Relaxed crystal structures

BiPtTiO6 (P312), relaxed in r2SCAN+rVV10:
{"group": "P312", "cell": {"a": 5.269, "c": 4.346}, "sites": [["Bi", "1a", 0, 0, 0], ["Pt", "1c", "1/3", "2/3", 0], ["Ti", "1f", "2/3", "1/3", 0.5], ["O", "6l", 0.0015, 0.3615, 0.7416]]}

BiPtTiO6 (P312), relaxed in r2SCAN+rVV10:
{"group": "P312", "cell": {"a": 5.129, "c": 9.597}, "sites": [["Bi", "1a", 0, 0, 0], ["Bi", "1b", 0, 0, 0.5], ["Pt", "2h", "1/3", "2/3", 0.2354], ["Ti", "2i", "2/3", "1/3", 0.2523], ["O", "6l", 0.3509, 0.0078, 0.1264], ["O", "6l", -0.0035, 0.6305, 0.3537]]}

BiPtTiO6 (P21/c), relaxed in r2SCAN+rVV10:
{"group": "P2_1/n", "cell": {"a": 5.26, "b": 10.888, "c": 7.428, "beta": 89.91}, "sites": [["Bi", "4e", 0.5589, 0.0494, 0.2678], ["Pt", "4e", 0.0597, 0.1351, -0.0014], ["Ti", "4e", 0.0556, 0.1452, 0.5068], ["O", "4e", 0.2369, -0.0245, 0.0415], ["O", "4e", 0.236, -0.025, 0.4634], ["O", "4e", 0.3789, 0.2162, 0.0651], ["O", "4e", 0.3829, 0.2088, 0.4418], ["O", "4e", -0.0578, 0.1445, 0.2527], ["O", "4e", -0.1792, -0.1204, 0.2497]]}

BiPtTiO6 (C2), relaxed in r2SCAN+rVV10:
{"group": "C2", "cell": {"a": 31.937, "b": 4.787, "c": 5.456, "beta": 90.85}, "sites": [["Bi", "2a", 0, 0.74, 0], ["Bi", "2b", 0, 0.2496, 0.5], ["Bi", "4c", 0.0914, 0.2407, 0.0778], ["Ti", "4c", 0.0882, 0.7531, 0.582], ["Pt", "4c", 0.1719, 0.2453, 0.4353], ["Pt", "4c", 0.1726, 0.7467, 0.9259], ["Ti", "4c", 0.2505, 0.2379, 0.7492], ["O", "4c", 0.0335, 0.3997, 0.163], ["O", "4c", 0.0372, 0.5812, 0.662], ["O", "4c", 0.0651, 0.051, 0.7805], ["O", "4c", 0.0692, 0.9117, 0.2967], ["O", "4c", 0.1157, 0.427, 0.4097], ["O", "4c", 0.1148, 0.5912, 0.8946], ["O", "4c", 0.153, 0.0777, 0.1156], ["O", "4c", 0.1473, 0.929, 0.6237], ["O", "4c", 0.1954, 0.423, 0.7417], ["O", "4c", 0.1953, 0.568, 0.2419], ["O", "4c", 0.2284, 0.0602, 0.4591], ["O", "4c", 0.2295, 0.9255, 0.9537]]}

BiPtTiO6 (P21212), relaxed in r2SCAN+rVV10:
{"group": "P2_12_12", "cell": {"a": 5.268, "b": 14.275, "c": 5.553}, "sites": [["Bi", "2b", 0.5, 0, 0.9699], ["Bi", "2a", 0, 0, 0.5346], ["Ti", "4c", 0.0752, 0.1719, 0.0809], ["Pt", "4c", 0.5759, 0.1716, 0.4014], ["O", "4c", 0.1598, 0.087, 0.8479], ["O", "4c", 0.6952, 0.0891, 0.6563], ["O", "4c", 0.7903, 0.0926, 0.1896], ["O", "4c", 0.2727, 0.0925, 0.3306], ["O", "4c", 0.908, 0.2622, 0.8818], ["O", "4c", 0.4063, 0.2584, 0.6274]]}

BiPtTiO6 (P312), relaxed in r2SCAN+rVV10:
{"group": "P312", "cell": {"a": 5.13, "c": 4.837}, "sites": [["Bi", "1a", 0, 0, 0], ["Pt", "1d", "1/3", "2/3", 0.5], ["Ti", "1f", "2/3", "1/3", 0.5], ["O", "6l", 0.3623, 0.0053, 0.275]]}

BiPtTiO6 (Pna21), relaxed in r2SCAN+rVV10:
{"group": "Pna2_1", "cell": {"a": 10.905, "b": 5.289, "c": 7.399}, "sites": [["Bi", "4a", 0.0465, 0.5577, 0.255], ["Pt", "4a", 0.1343, 0.0545, 0.0027], ["Ti", "4a", 0.1502, 0.0625, 0.5081], ["O", "4a", -0.023, 0.2294, 0.0446], ["O", "4a", -0.0269, 0.2416, 0.466], ["O", "4a", 0.2167, 0.3756, 0.0677], ["O", "4a", 0.2079, 0.382, 0.4455], ["O", "4a", 0.1446, -0.0622, 0.2563], ["O", "4a", -0.12, -0.1772, 0.2552]]}

BiPtTiO6 (P-3), relaxed in r2SCAN+rVV10:
{"group": "P-3", "cell": {"a": 5.13, "c": 9.59}, "sites": [["Bi", "1a", 0, 0, 0], ["Bi", "1b", 0, 0, 0.5], ["Pt", "2d", "1/3", "2/3", 0.2352], ["Ti", "2d", "2/3", "1/3", 0.2528], ["O", "6g", 0.351, 0.0078, 0.1263], ["O", "6g", -0.0031, 0.6303, 0.3539]]}

BiPtTiO6 (P212121), relaxed in r2SCAN+rVV10:
{"group": "P2_12_12_1", "cell": {"a": 4.728, "b": 8.883, "c": 20.63}, "sites": [["Bi", "4a", 0.005, 0.181, 0.4268], ["Bi", "4a", 0.0144, 0.6802, 0.3158], ["Pt", "4a", 0.0037, 0.6515, 0.5541], ["Pt", "4a", 0.0157, 0.9945, 0.5602], ["Ti", "4a", 0.006, 0.1513, 0.6931], ["Ti", "4a", 0.0062, 0.9902, 0.8124], ["O", "4a", 0.198, 0.5003, 0.8571], ["O", "4a", 0.2061, 0.6595, 0.9788], ["O", "4a", 0.2236, 0.1333, 0.8652], ["O", "4a", 0.216, 0.6369, 0.7322], ["O", "4a", 0.2165, 0.3249, 0.7175], ["O", "4a", 0.225, 0.4981, 0.6045], ["O", "4a", 0.2322, 0.8166, 0.8462], ["O", "4a", 0.2258, 0.8176, 0.5931], ["O", "4a", 0.2379, 0.0112, 0.7381], ["O", "4a", 0.2348, 0.3305, 0.9748], ["O", "4a", 0.2349, 0.9844, 0.9838], ["O", "4a", 0.2464, 0.8607, 0.11]]}

BiPtTiO6 (C2), relaxed in HSE06+D3:
{"group": "C2", "cell": {"a": 31.72, "b": 4.733, "c": 5.423, "beta": 90.9}, "sites": [["Bi", "2a", 0, 0.74, 0], ["Bi", "2b", 0, 0.2489, 0.5], ["Bi", "4c", 0.0914, 0.2394, 0.0833], ["Ti", "4c", 0.0883, 0.7524, 0.5859], ["Pt", "4c", 0.172, 0.2422, 0.4365], ["Pt", "4c", 0.1725, 0.7434, 0.9275], ["Ti", "4c", 0.2504, 0.2351, 0.7493], ["O", "4c", 0.0337, 0.4006, 0.1639], ["O", "4c", 0.0372, 0.5787, 0.6634], ["O", "4c", 0.0657, 0.0468, 0.7885], ["O", "4c", 0.0689, 0.9137, 0.3028], ["O", "4c", 0.1159, 0.427, 0.4091], ["O", "4c", 0.1152, 0.5806, 0.8947], ["O", "4c", 0.1515, 0.0647, 0.1247], ["O", "4c", 0.1471, 0.9294, 0.629], ["O", "4c", 0.1956, 0.4232, 0.7396], ["O", "4c", 0.1956, 0.5606, 0.2387], ["O", "4c", 0.2281, 0.0543, 0.4609], ["O", "4c", 0.2289, 0.9254, 0.9563]]}

BiPtTiO6 (P212121), relaxed in HSE06+D3:
{"group": "P2_12_12_1", "cell": {"a": 4.678, "b": 8.801, "c": 20.488}, "sites": [["Bi", "4a", 0.0055, 0.1792, 0.4277], ["Bi", "4a", 0.0184, 0.6794, 0.3169], ["Pt", "4a", 0.0096, 0.6524, 0.5543], ["Pt", "4a", 0.018, 0.9961, 0.5599], ["Ti", "4a", 0.0056, 0.1515, 0.6931], ["Ti", "4a", 0.0058, 0.992, 0.8122], ["O", "4a", 0.196, 0.5016, 0.8576], ["O", "4a", 0.2023, 0.6647, 0.9795], ["O", "4a", 0.2167, 0.1363, 0.8651], ["O", "4a", 0.2173, 0.6368, 0.7327], ["O", "4a", 0.2115, 0.3258, 0.7174], ["O", "4a", 0.2298, 0.4952, 0.604], ["O", "4a", 0.2374, 0.8184, 0.8483], ["O", "4a", 0.2309, 0.8195, 0.5926], ["O", "4a", 0.2374, 0.013, 0.738], ["O", "4a", 0.2275, 0.3308, 0.9752], ["O", "4a", 0.2448, 0.9853, 0.981], ["O", "4a", 0.244, 0.855, 0.1084]]}
